Relaxed structures: Fm-3m Li2O(111) on R-3m CuRhO2(10-11)

4 cells of Li2O(111) on 2 of CuRhO2(10-11), with [10-1] along [1-210]; the film is strained by +3.0% and −4.8% in the plane and +0.7% along its normal. The learned potential PET-MAD placed the film on the substrate, for up to three pairs of terminations. DFT then relaxed up to 6 Å on each side of the interface, with the rest of the substrate held and the rest of the film rigid, and the same atoms of each slab alone.

The interface (18 Cu, 56 Li, 64 O and 18 Rh atoms), relaxed in r2SCAN+rVV10:
156
Lattice="3.0719 0 0 0 11.5203 0 0 0 56" pbc="T T F"
O 3.066 10.49 7.003
O 1.525 6.023 7.357
Cu 1.529 7.823 7.635
Rh 1.529 10.171 8.059
Rh 3.062 5.202 8.315
O 1.526 4.276 9.374
O 3.065 10.054 9.442
Cu 3.066 8.238 9.698
Cu 1.531 2.531 9.886
O 3.069 6.393 9.927
O 1.533 0.75 10.042
Rh 3.069 11.357 10.939
Rh 1.532 5.55 10.96
O 3.069 4.7 11.993
O 1.534 10.455 11.988
Cu 3.071 2.883 12.229
Cu 1.535 8.655 12.266
O 0 1.087 12.552
O 1.536 6.847 12.552
Rh 1.536 0.218 13.585
Rh 0 5.978 13.585
O 1.536 5.109 14.617
O 0 10.869 14.617
Cu 1.536 3.303 14.899
Cu 0 9.063 14.899
O 1.536 1.496 15.18
O 0 7.256 15.18
Rh 0 0.627 16.213
Rh 1.536 6.388 16.213
O 0 5.519 17.246
O 1.536 11.279 17.246
Cu 0 3.712 17.527
Cu 1.536 9.472 17.527
O 0 1.906 17.809
O 1.536 7.666 17.809
Rh 1.536 1.037 18.842
Rh 0 6.797 18.842
O 0 0.168 19.875
O 1.536 5.928 19.875
Cu 1.536 4.122 20.156
Cu 0 9.882 20.156
O 1.536 2.315 20.438
O 0 8.076 20.438
Rh 0 1.447 21.471
Rh 1.536 7.207 21.471
O 1.536 0.578 22.503
O 0 6.338 22.503
Cu 0 4.531 22.785
Cu 1.536 10.292 22.785
O 0 2.725 23.066
O 1.536 8.485 23.066
Rh 1.536 1.856 24.099
Rh 0 7.616 24.099
O 0 0.961 25.096
O 1.536 6.769 25.154
Cu 1.536 4.958 25.415
Cu 0 10.69 25.408
O 1.537 3.149 25.671
O 0 8.895 25.698
Rh 0.001 2.239 26.678
Rh 1.536 8.06 26.763
O 1.537 1.348 27.652
O 3.072 7.21 27.774
Cu 1.536 11.076 27.885
Cu 0 5.401 27.962
O 0.002 3.603 28.126
O 1.535 9.32 28.416
Rh 1.538 3.05 29.338
Rh 3.071 8.37 29.451
Cu 1.534 5.376 30.169
O 0.002 2.393 30.306
O 1.535 7.324 30.321
Li 1.532 10.773 30.913
O 3.069 9.565 31.168
Li 1.533 8.673 31.611
Li 3.066 6.472 31.758
Li 3.066 1.291 31.865
Li 1.528 3.525 31.935
O 1.53 5.486 32.275
O 1.531 0.242 32.496
Li 3.067 10.758 32.829
O 3.065 2.873 32.852
Li 3.065 4.658 33.199
Li 1.53 1.922 33.415
Li 1.53 5.947 34.393
Li 1.53 11.491 34.456
Li 3.066 8.644 34.614
Li 3.066 2.912 34.69
O 3.066 10.552 35.122
O 3.066 4.938 35.167
O 1.53 7.756 35.192
O 1.53 1.963 35.309
Li 1.53 3.997 35.844
Li 3.066 0.993 35.879
Li 3.066 6.756 35.871
Li 1.53 9.664 35.85
Li 1.53 2.021 37.188
Li 3.066 4.901 37.188
Li 1.53 7.781 37.188
Li 3.066 10.661 37.188
O 3.067 1.058 37.856
O 1.531 3.938 37.856
O 3.067 6.818 37.856
O 1.531 9.698 37.856
Li 1.53 0.095 38.522
Li 3.066 2.975 38.522
Li 1.53 5.855 38.522
Li 3.066 8.735 38.522
Li 3.066 1.061 39.842
Li 1.53 3.941 39.842
Li 3.066 6.821 39.842
Li 1.53 9.701 39.842
O 1.531 0.098 40.509
O 3.067 2.978 40.509
O 1.531 5.858 40.509
O 3.067 8.738 40.509
Li 1.53 2.015 41.175
Li 3.066 4.895 41.175
Li 1.53 7.775 41.175
Li 3.066 10.655 41.175
Li 1.53 0.101 42.495
Li 3.066 2.981 42.495
Li 1.53 5.861 42.495
Li 3.066 8.741 42.495
O 1.531 2.018 43.163
O 3.067 4.898 43.163
O 1.531 7.778 43.163
O 3.067 10.658 43.163
Li 3.066 1.055 43.829
Li 1.53 3.935 43.829
Li 3.066 6.815 43.829
Li 1.53 9.695 43.829
Li 1.53 2.046 45.132
Li 3.066 4.926 45.132
Li 1.53 7.806 45.132
Li 3.066 10.686 45.132
O 3.069 1.086 45.785
O 1.533 3.966 45.785
O 3.069 6.846 45.785
O 1.533 9.726 45.785
Li 1.529 0.137 46.451
Li 3.065 3.017 46.451
Li 1.529 5.897 46.451
Li 3.065 8.777 46.451
Li 3.068 1.123 47.759
Li 1.532 4.003 47.759
Li 3.068 6.883 47.759
Li 1.532 9.763 47.759
O 1.532 0.169 48.423
O 3.068 3.049 48.423
O 1.532 5.929 48.423
O 3.068 8.809 48.423
Li 1.53 2.123 49.06
Li 3.066 5.003 49.06
Li 1.53 7.883 49.06
Li 3.066 10.763 49.06

The strained slab of Fm-3m Li2O(111) alone (56 Li and 28 O atoms), relaxed in r2SCAN+rVV10:
84
Lattice="3.0719 0 0 0 11.5203 0 0 0 30.24" pbc="T T F"
Li 3.066 0.947 6.54
Li 1.53 3.83 6.54
Li 3.066 6.708 6.54
Li 1.53 9.589 6.54
O 1.53 0.018 7.177
O 3.067 2.899 7.177
O 1.53 5.778 7.177
O 3.067 8.658 7.178
Li 1.53 1.947 7.847
Li 3.067 4.824 7.848
Li 1.53 7.706 7.848
Li 3.067 10.585 7.849
Li 1.531 0.053 9.163
Li 3.067 2.93 9.164
Li 1.531 5.812 9.162
Li 3.067 8.691 9.164
O 1.531 1.978 9.828
O 3.067 4.858 9.828
O 1.531 7.738 9.828
O 3.067 10.619 9.828
Li 3.067 1.023 10.495
Li 1.53 3.904 10.494
Li 3.067 6.783 10.494
Li 1.53 9.664 10.494
Li 1.53 2.014 11.802
Li 3.066 4.894 11.802
Li 1.53 7.774 11.802
Li 3.066 10.654 11.802
O 3.068 1.05 12.469
O 1.532 3.93 12.469
O 3.068 6.811 12.469
O 1.532 9.691 12.469
Li 1.53 0.088 13.136
Li 3.067 2.968 13.136
Li 1.53 5.848 13.136
Li 3.067 8.728 13.136
Li 3.066 1.054 14.455
Li 1.53 3.934 14.455
Li 3.066 6.814 14.455
Li 1.53 9.694 14.455
O 1.532 0.09 15.123
O 3.068 2.97 15.123
O 1.532 5.851 15.123
O 3.068 8.731 15.123
Li 1.53 2.008 15.789
Li 3.067 4.888 15.789
Li 1.53 7.768 15.789
Li 3.067 10.648 15.789
Li 1.53 0.094 17.109
Li 3.066 2.974 17.109
Li 1.53 5.854 17.109
Li 3.066 8.734 17.109
O 1.532 2.01 17.776
O 3.068 4.891 17.776
O 1.532 7.771 17.776
O 3.068 10.651 17.776
Li 3.067 1.048 18.442
Li 1.53 3.928 18.442
Li 3.067 6.808 18.442
Li 1.53 9.688 18.442
Li 1.53 2.039 19.745
Li 3.066 4.919 19.745
Li 1.53 7.799 19.745
Li 3.066 10.679 19.745
O 3.07 1.079 20.398
O 1.534 3.959 20.398
O 3.07 6.839 20.398
O 1.534 9.719 20.398
Li 1.53 0.13 21.065
Li 3.066 3.01 21.065
Li 1.53 5.89 21.065
Li 3.066 8.77 21.065
Li 3.068 1.116 22.373
Li 1.532 3.996 22.373
Li 3.068 6.876 22.373
Li 1.532 9.756 22.373
O 1.533 0.161 23.036
O 3.069 3.042 23.036
O 1.533 5.922 23.036
O 3.069 8.802 23.036
Li 1.53 2.115 23.674
Li 3.067 4.995 23.674
Li 1.53 7.876 23.674
Li 3.067 10.756 23.674
